Relaxed structures from a DFT study of Mn on Ga's site at the Ga core of the 90° Shockley partial in GaAs (F-43m)

They can include metastable forms and reference structures, such as a clean host or a free molecule. Learned potentials proposed many of the starting structures, and made any amorphous part.

The defect in the dipole's cell (As288Ga287Mn, net moment 4 μB), relaxed in r2SCAN:
576
Lattice="19.6274 -19.6999 0.0151 21.968 19.6999 -0.0305 0 0 16.0337" pbc="T T T"
As 20.438 -16.823 0.034
Ga 22.718 -15.977 0.028
As 15.679 -13.544 0.028
As 22.617 -13.527 0.022
Ga 17.996 -12.716 0.027
Ga 24.892 -12.66 0.013
As 10.985 -10.265 0.034
As 17.969 -10.256 0.016
As 24.869 -10.223 0.004
Ga 13.32 -9.435 0.012
Ga 20.285 -9.434 0.012
As 20.323 -6.975 0.003
Ga 15.709 -6.155 0
Ga 29.488 -6.216 0.01
Ga 8.674 -6.054 0.028
Ga 22.638 -6.146 -0.002
As 29.524 -3.777 -0.007
As 36.219 -3.764 0.013
As 8.682 -3.555 0.029
Ga 3.849 -2.865 0.037
As 38.211 -0.436 -0.01
Ga 1.138 0.424 0.05
Ga 35.879 0.353 -0.01
As 35.441 2.811 0.021
As 7.582 3.05 0.007
Ga 37.747 3.695 0.012
As 16.65 6.122 -0.006
As 30.6 6.098 0.031
As 23.577 6.169 -0.006
Ga 32.941 6.942 0.015
Ga 18.956 6.958 -0.009
Ga 25.915 6.986 0.001
As 12.136 9.419 -0.014
As 19.006 9.415 0
As 25.966 9.455 0.002
Ga 14.431 10.219 0.021
Ga 21.309 10.254 -0.005
Ga 28.299 10.288 0.017
As 21.289 12.713 -0.003
As 28.308 12.771 0.005
Ga 16.684 13.494 0
Ga 23.596 13.542 -0.002
As 23.506 16.001 -0.004
Ga 18.849 16.806 -0.002
As 3.502 -0.409 0.111
Ga 7.794 0.65 0.115
Ga 30.59 3.61 0.075
As 14.405 12.656 0.061
Ga 31.812 -3.005 0.163
As 32.294 -0.655 0.566
As 12.264 -3.628 1.928
As 28.748 -0.474 1.941
As 34.69 -0.523 1.918
As 14.941 -0.397 1.919
Ga 24.309 0.428 1.921
Mn 10.2 0.494 1.898
As 16.985 -16.826 2.035
Ga 19.282 -15.987 2.037
As 19.17 -13.535 2.028
As 26.038 -13.448 2.017
Ga 14.47 -12.761 2.034
Ga 21.469 -12.709 2.027
As 14.47 -10.278 2.023
As 21.437 -10.256 2.014
As 28.305 -10.223 1.992
Ga 30.622 -9.487 1.999
Ga 9.82 -9.402 2.039
Ga 16.801 -9.443 2.022
Ga 23.735 -9.421 2.013
As 30.615 -7.065 1.999
As 16.844 -6.975 2.019
As 23.764 -6.973 2.002
As 9.843 -6.907 2.034
Ga 19.178 -6.155 2.009
Ga 26.068 -6.164 1.996
Ga 12.196 -6.096 1.975
As 19.301 -3.695 2.005
As 26.157 -3.712 1.989
As 5.094 -3.641 2.039
Ga 21.635 -2.858 1.99
Ga 28.462 -2.93 1.995
Ga 35.116 -2.921 2.027
Ga 14.654 -2.845 1.976
As 21.946 -0.409 1.97
Ga 17.313 0.405 1.951
Ga 39.298 0.42 2
As 4.234 2.905 2.028
As 10.825 2.935 1.996
As 17.647 2.85 1.98
As 24.62 2.874 1.976
Ga 34.17 3.546 2.032
Ga 13.112 3.721 1.99
Ga 19.971 3.691 1.98
Ga 27.002 3.665 1.987
Ga 6.463 3.828 2.039
As 20.102 6.147 1.992
As 27.083 6.137 1.997
As 34.102 6.055 2.012
As 13.228 6.167 1.994
Ga 29.435 6.936 2.04
Ga 15.531 6.953 2
Ga 22.419 6.987 1.994
Ga 8.701 7.053 1.965
As 15.567 9.398 2.016
As 22.473 9.447 2
As 29.465 9.428 2.021
Ga 17.858 10.234 2.002
Ga 24.794 10.279 2.002
As 17.832 12.685 2.005
As 24.789 12.745 2.002
Ga 20.121 13.522 2.001
Ga 27.115 13.585 2.009
As 20.021 15.974 1.995
Ga 22.303 16.812 1.995
As 21.995 19.27 2.005
Ga 32.896 -6.256 2.101
Ga 7.445 -2.798 2.061
Ga 4.684 0.478 2.086
As 31.713 2.749 2.118
As 32.868 -3.829 2.186
As 7.198 -0.314 2.265
Ga 31.023 0.363 2.357
As 11.636 -0.406 3.759
Ga 27.627 0.402 3.899
Ga 35.841 0.398 3.897
As 20.44 -16.825 4.041
As 15.686 -13.548 4.032
As 22.617 -13.533 4.033
Ga 18.001 -12.72 4.03
Ga 24.898 -12.688 4.039
As 10.983 -10.273 4.037
As 17.976 -10.262 4.021
As 24.862 -10.249 4.019
Ga 27.158 -9.453 4.004
Ga 13.31 -9.414 4.022
Ga 20.29 -9.438 4.018
As 20.329 -6.982 4.007
As 27.16 -7.025 4.001
As 13.336 -6.929 4.009
Ga 29.473 -6.319 4
Ga 15.684 -6.119 4.017
Ga 22.639 -6.147 4.004
Ga 8.68 -6.031 4.048
As 29.471 -3.908 3.982
As 36.252 -3.753 4.024
As 22.754 -3.693 3.993
As 15.775 -3.649 4.018
Ga 3.826 -2.878 4.031
Ga 18.146 -2.854 4
Ga 25.068 -2.87 3.988
Ga 11.178 -2.795 3.983
As 3.505 -0.416 4.036
As 18.405 -0.403 3.996
As 25.325 -0.418 3.964
As 38.202 -0.431 3.998
Ga 1.164 0.426 4.011
Ga 13.939 0.401 3.993
Ga 20.787 0.422 3.973
As 28.141 2.825 4.014
As 35.442 2.842 4.026
As 14.24 2.858 3.968
As 21.112 2.87 3.979
As 7.553 3.05 4.049
Ga 16.543 3.679 3.989
Ga 23.457 3.7 3.978
Ga 37.76 3.695 4.004
Ga 9.815 3.912 3.977
As 16.659 6.133 4.001
As 23.578 6.162 3.991
As 9.822 6.316 3.986
Ga 32.941 6.931 4.017
Ga 12.135 7.025 3.996
Ga 18.962 6.962 3.997
Ga 25.915 6.982 3.996
As 19.007 9.415 4.001
As 12.136 9.451 4.001
As 25.966 9.453 4.003
Ga 14.442 10.212 4.025
Ga 21.308 10.253 4.004
Ga 28.3 10.29 4.016
As 21.285 12.709 4.004
As 28.313 12.776 4.013
Ga 16.698 13.502 4.015
Ga 23.59 13.535 4.004
As 23.49 15.992 3.999
Ga 18.879 16.816 4.002
Ga 22.72 -15.982 4.06
As 8.71 -3.525 4.067
Ga 30.577 3.59 4.113
As 30.595 6.083 4.069
As 14.43 12.64 4.059
Ga 31.689 -3.033 4.196
Ga 8.125 0.693 4.415
As 31.179 -0.63 4.706
Ga 10.354 0.614 5.505
As 28.871 -0.612 5.739
As 34.842 -0.466 5.934
As 10.916 2.973 5.932
As 16.975 -16.832 6.044
Ga 19.276 -15.997 6.049
As 19.166 -13.543 6.037
Ga 14.511 -12.718 6.035
Ga 21.467 -12.715 6.039
As 14.49 -10.252 6.022
As 21.434 -10.261 6.025
As 28.302 -10.217 6.017
Ga 30.616 -9.47 6.024
Ga 9.818 -9.412 6.042
Ga 16.817 -9.431 6.02
Ga 23.731 -9.425 6.022
As 16.858 -6.971 6.005
As 23.759 -6.978 6.011
As 30.614 -7.041 6.026
As 9.833 -6.922 6.048
Ga 19.187 -6.15 6.006
Ga 26.064 -6.183 6.006
Ga 12.182 -6.089 6.032
As 5.014 -3.703 6.039
As 19.31 -3.694 5.989
As 26.136 -3.74 5.998
As 12.239 -3.609 6.043
Ga 28.44 -3.012 5.966
Ga 21.64 -2.856 5.992
Ga 35.105 -2.929 6.016
Ga 7.319 -2.827 6.043
Ga 14.635 -2.794 6.045
As 21.928 -0.407 5.972
Ga 17.275 0.415 6.033
Ga 24.257 0.443 5.97
Ga 39.342 0.42 5.985
As 17.667 2.859 5.993
As 24.595 2.885 5.991
Ga 13.211 3.736 5.984
Ga 19.987 3.689 5.988
Ga 26.963 3.696 5.986
Ga 34.25 3.681 6.044
As 20.107 6.148 5.999
As 34.155 6.145 6.024
As 13.251 6.179 5.989
As 27.066 6.157 6.008
Ga 15.55 6.971 6.01
Ga 22.423 6.976 5.998
Ga 29.417 6.959 6.043
Ga 8.688 7.055 6.004
As 15.576 9.411 6.027
As 22.466 9.434 6.006
As 29.455 9.439 6.027
Ga 17.872 10.232 6.008
Ga 24.784 10.253 6.008
As 17.85 12.677 6.008
As 24.759 12.714 6.009
Ga 20.133 13.529 6.011
Ga 27.075 13.539 6.012
As 20.037 15.984 6.007
Ga 22.321 16.822 6.011
As 22.062 19.286 6.012
As 26.033 -13.477 6.054
Ga 32.912 -6.272 6.077
As 32.884 -3.84 6.141
As 6.769 -0.408 6.136
As 14.877 -0.337 6.133
Ga 4.492 0.426 6.094
As 31.917 2.814 6.136
As 4.221 2.885 6.051
Ga 6.47 3.786 6.073
Ga 32.592 0.429 6.404
As 10.168 -0.406 7.74
Ga 10.83 -2.798 7.94
As 25.473 -0.408 7.909
Ga 27.876 0.419 7.86
Ga 35.952 0.378 7.913
As 15.683 -13.546 8.043
As 22.62 -13.531 8.045
Ga 18.001 -12.718 8.041
Ga 24.895 -12.66 8.043
As 17.974 -10.259 8.027
As 24.876 -10.218 8.028
Ga 13.318 -9.439 8.029
Ga 20.288 -9.432 8.026
Ga 27.176 -9.403 8.017
As 13.365 -6.968 8.007
As 20.328 -6.973 8.013
As 27.203 -6.962 8.015
Ga 15.709 -6.152 8.011
Ga 29.515 -6.188 8.024
Ga 22.641 -6.138 8.011
As 36.246 -3.787 8.01
As 15.836 -3.695 7.992
As 22.762 -3.679 7.997
As 29.573 -3.733 8.012
Ga 18.189 -2.869 7.999
Ga 25.081 -2.85 7.991
As 18.512 -0.424 7.971
As 38.265 -0.435 8.001
Ga 20.83 0.427 7.973
As 35.452 2.817 8.036
As 7.624 2.886 8.031
As 21.121 2.875 7.996
As 28.173 2.858 7.968
As 14.349 3.004 8.002
Ga 23.456 3.71 7.997
Ga 37.763 3.697 8.027
Ga 9.862 3.795 7.96
Ga 16.63 3.757 8.002
As 30.597 6.098 8.043
As 9.832 6.227 7.981
As 16.704 6.191 8.013
As 23.571 6.165 8.008
Ga 32.937 6.946 8.026
Ga 12.133 6.995 7.993
Ga 18.998 6.998 8.008
Ga 25.905 6.973 8.015
As 12.136 9.423 8
As 19.024 9.444 8.017
As 25.946 9.434 8.019
Ga 14.435 10.216 8.034
Ga 21.323 10.265 8.014
Ga 28.274 10.252 8.032
As 21.292 12.719 8.018
As 28.253 12.718 8.024
Ga 16.701 13.474 8.009
Ga 23.595 13.54 8.019
As 23.495 15.995 8.021
Ga 18.872 16.8 8.013
As 20.434 -16.827 8.059
Ga 22.713 -15.987 8.062
As 10.982 -10.264 8.051
Ga 8.602 -6.129 8.051
As 8.516 -3.669 8.06
Ga 3.828 -2.87 8.06
As 3.495 -0.415 8.143
Ga 1.156 0.419 8.088
Ga 7.89 0.403 8.141
Ga 30.588 3.61 8.082
As 14.414 12.653 8.072
Ga 31.89 -3.01 8.204
Ga 13.863 0.622 8.237
As 32.45 -0.622 8.703
Ga 11.647 0.627 9.341
As 34.725 -0.612 9.787
As 12.258 -3.584 9.882
As 28.765 -0.466 9.928
Ga 24.314 0.433 9.93
As 10.964 2.945 9.937
As 19.168 -13.536 10.046
As 26.042 -13.499 10.025
Ga 14.472 -12.766 10.046
Ga 21.467 -12.708 10.042
As 14.474 -10.287 10.034
As 21.437 -10.253 10.03
As 28.302 -10.236 10.009
Ga 16.805 -9.451 10.032
Ga 30.616 -9.495 10.013
Ga 23.733 -9.411 10.026
As 30.611 -7.071 10.016
As 16.853 -6.985 10.021
As 23.766 -6.962 10.016
As 9.839 -6.906 10.046
Ga 19.183 -6.157 10.018
Ga 26.071 -6.152 10.013
Ga 12.19 -6.069 9.971
As 19.315 -3.696 10.007
As 26.162 -3.698 10
Ga 35.118 -3.03 10.03
Ga 21.645 -2.852 9.999
Ga 28.471 -2.924 10.008
Ga 14.697 -2.822 9.975
As 15.216 -0.408 9.996
As 21.959 -0.403 9.972
Ga 17.498 0.414 10.006
Ga 39.296 0.423 10.032
As 4.239 2.875 10.045
As 17.703 2.871 10.005
As 24.619 2.879 9.993
Ga 34.155 3.559 10.035
Ga 20.006 3.704 10.009
Ga 27 3.667 10.004
Ga 6.488 3.758 10.004
Ga 13.208 3.829 9.982
As 27.081 6.138 10.014
As 34.099 6.062 10.023
As 13.268 6.246 10.013
As 20.12 6.159 10.013
Ga 8.693 7.037 9.974
Ga 15.573 6.993 10.018
Ga 22.43 6.989 10.016
As 15.584 9.427 10.035
As 22.474 9.447 10.021
As 29.464 9.428 10.036
Ga 17.875 10.25 10.024
Ga 24.79 10.269 10.024
As 17.84 12.697 10.029
As 24.773 12.731 10.027
Ga 20.128 13.527 10.024
Ga 27.092 13.563 10.034
As 20.023 15.98 10.023
Ga 22.306 16.816 10.025
As 21.997 19.274 10.046
As 16.985 -16.826 10.056
Ga 19.283 -15.989 10.059
Ga 9.82 -9.4 10.058
Ga 32.9 -6.299 10.12
As 5.047 -3.673 10.068
Ga 7.364 -2.796 10.11
Ga 4.678 0.432 10.135
As 31.699 2.768 10.138
Ga 29.433 6.939 10.055
As 32.865 -3.873 10.231
As 7.056 -0.341 10.296
Ga 31.023 0.386 10.408
As 11.785 -0.362 11.638
Ga 11.224 -2.755 11.941
Ga 27.639 0.4 11.906
As 15.675 -13.555 12.049
As 22.614 -13.537 12.046
Ga 17.994 -12.725 12.046
Ga 24.895 -12.692 12.026
As 17.971 -10.266 12.037
As 24.859 -10.252 12.025
Ga 27.155 -9.457 12.015
Ga 13.313 -9.417 12.026
Ga 20.286 -9.438 12.032
As 20.326 -6.981 12.022
As 27.155 -7.027 12.015
As 13.347 -6.935 11.993
Ga 29.469 -6.326 12.019
Ga 15.699 -6.141 12.02
Ga 22.636 -6.143 12.019
As 29.459 -3.914 11.998
As 15.815 -3.68 12.001
As 22.753 -3.688 12.007
Ga 18.181 -2.863 12.009
Ga 25.066 -2.863 12.001
As 18.53 -0.417 12.042
As 25.329 -0.411 11.976
As 38.09 -0.433 11.97
Ga 14.083 0.387 11.979
Ga 20.869 0.424 12.013
Ga 35.694 0.401 11.957
As 28.139 2.827 12.031
As 35.414 2.847 12.029
As 14.27 2.867 11.967
As 21.132 2.876 12.013
As 7.58 2.989 12.03
Ga 16.562 3.687 12.001
Ga 23.47 3.706 12.006
Ga 37.751 3.686 12.019
Ga 9.841 3.835 11.95
As 16.674 6.142 12.02
As 23.587 6.167 12.016
As 9.838 6.259 11.965
Ga 32.939 6.933 12.036
Ga 12.133 7.031 12.011
Ga 18.974 6.969 12.017
Ga 25.922 6.986 12.018
As 19.012 9.422 12.025
As 12.129 9.454 12.02
As 25.973 9.458 12.023
Ga 14.442 10.2 12.048
Ga 21.312 10.256 12.025
Ga 28.306 10.297 12.034
As 21.285 12.712 12.029
As 28.324 12.785 12.03
Ga 16.692 13.493 12.042
Ga 23.589 13.536 12.029
As 23.488 15.992 12.031
Ga 18.858 16.815 12.02
As 20.441 -16.827 12.062
Ga 22.723 -15.987 12.055
As 10.985 -10.272 12.054
Ga 8.692 -6.009 12.058
As 36.236 -3.758 12.066
As 8.733 -3.496 12.066
Ga 3.821 -2.876 12.066
As 3.498 -0.416 12.098
Ga 1.158 0.421 12.065
Ga 30.565 3.611 12.135
As 30.59 6.097 12.086
As 14.427 12.626 12.087
Ga 31.675 -3.043 12.227
Ga 8.165 0.617 12.359
As 31.142 -0.638 12.699
Ga 10.429 0.611 13.394
As 28.852 -0.627 13.758
As 10.9 2.974 13.943
As 26.034 -13.458 14.044
Ga 21.46 -12.716 14.048
As 21.427 -10.262 14.04
As 14.488 -10.25 14.035
As 28.304 -10.237 14.019
Ga 30.612 -9.475 14.043
Ga 16.816 -9.434 14.039
Ga 23.725 -9.431 14.03
As 30.603 -7.051 14.047
As 16.858 -6.975 14.025
As 23.75 -6.983 14.025
Ga 19.187 -6.155 14.026
Ga 26.054 -6.19 14.021
Ga 12.208 -6.103 14.015
As 19.314 -3.699 14.015
As 26.116 -3.746 14.012
As 12.298 -3.633 13.99
Ga 28.42 -3.03 13.985
Ga 14.685 -2.854 14.019
Ga 21.647 -2.859 14.016
As 34.754 -0.464 14.003
As 21.959 -0.411 14.024
Ga 17.362 0.41 14.038
Ga 24.284 0.441 14.005
Ga 39.25 0.413 13.995
As 17.656 2.857 14.017
As 24.605 2.886 14.017
Ga 13.188 3.736 13.96
Ga 19.982 3.691 14.016
Ga 26.97 3.696 14.012
Ga 6.468 3.817 14.007
As 20.107 6.147 14.022
As 34.152 6.141 14.04
As 13.247 6.178 14
As 27.073 6.159 14.029
Ga 8.703 7.032 13.983
Ga 15.545 6.964 14.024
Ga 22.425 6.979 14.02
As 22.473 9.438 14.026
As 29.462 9.45 14.046
Ga 17.866 10.232 14.03
Ga 24.793 10.264 14.028
As 17.84 12.68 14.038
As 24.778 12.726 14.029
Ga 20.123 13.533 14.03
Ga 27.099 13.558 14.031
As 20.02 15.99 14.028
Ga 22.305 16.825 14.03
As 21.993 19.284 14.023
As 16.961 -16.831 14.059
Ga 19.269 -15.999 14.06
As 19.158 -13.544 14.055
Ga 14.506 -12.717 14.053
Ga 9.824 -9.404 14.061
As 9.853 -6.907 14.054
Ga 32.9 -6.282 14.097
As 5.06 -3.68 14.06
Ga 35.067 -2.921 14.054
Ga 7.388 -2.823 14.08
As 14.997 -0.408 14.07
Ga 4.541 0.441 14.127
As 31.895 2.829 14.144
As 4.233 2.892 14.052
Ga 34.231 3.675 14.071
Ga 29.42 6.968 14.068
As 15.574 9.405 14.051
As 32.857 -3.857 14.166
As 6.872 -0.39 14.187
Ga 32.469 0.432 14.426
As 11.16 -0.269 15.691
As 25.487 -0.416 15.942
Ga 27.889 0.411 15.895
Ga 27.171 -9.426 16.023
As 13.364 -6.964 16.021
As 27.184 -6.989 16.027
As 15.828 -3.699 16.025
As 22.758 -3.687 16.024
Ga 18.181 -2.879 16.023
Ga 25.078 -2.857 16.016
Ga 11.084 -2.727 15.95
As 18.49 -0.431 16.023
Ga 20.82 0.422 16.013
Ga 13.679 0.453 15.972
As 14.184 2.878 16.004
As 21.116 2.871 16.019
As 28.179 2.853 15.99
Ga 16.518 3.665 16.018
Ga 23.457 3.712 16.019
Ga 9.879 3.83 15.997
As 9.83 6.252 15.989
Ga 12.137 6.991 16.012
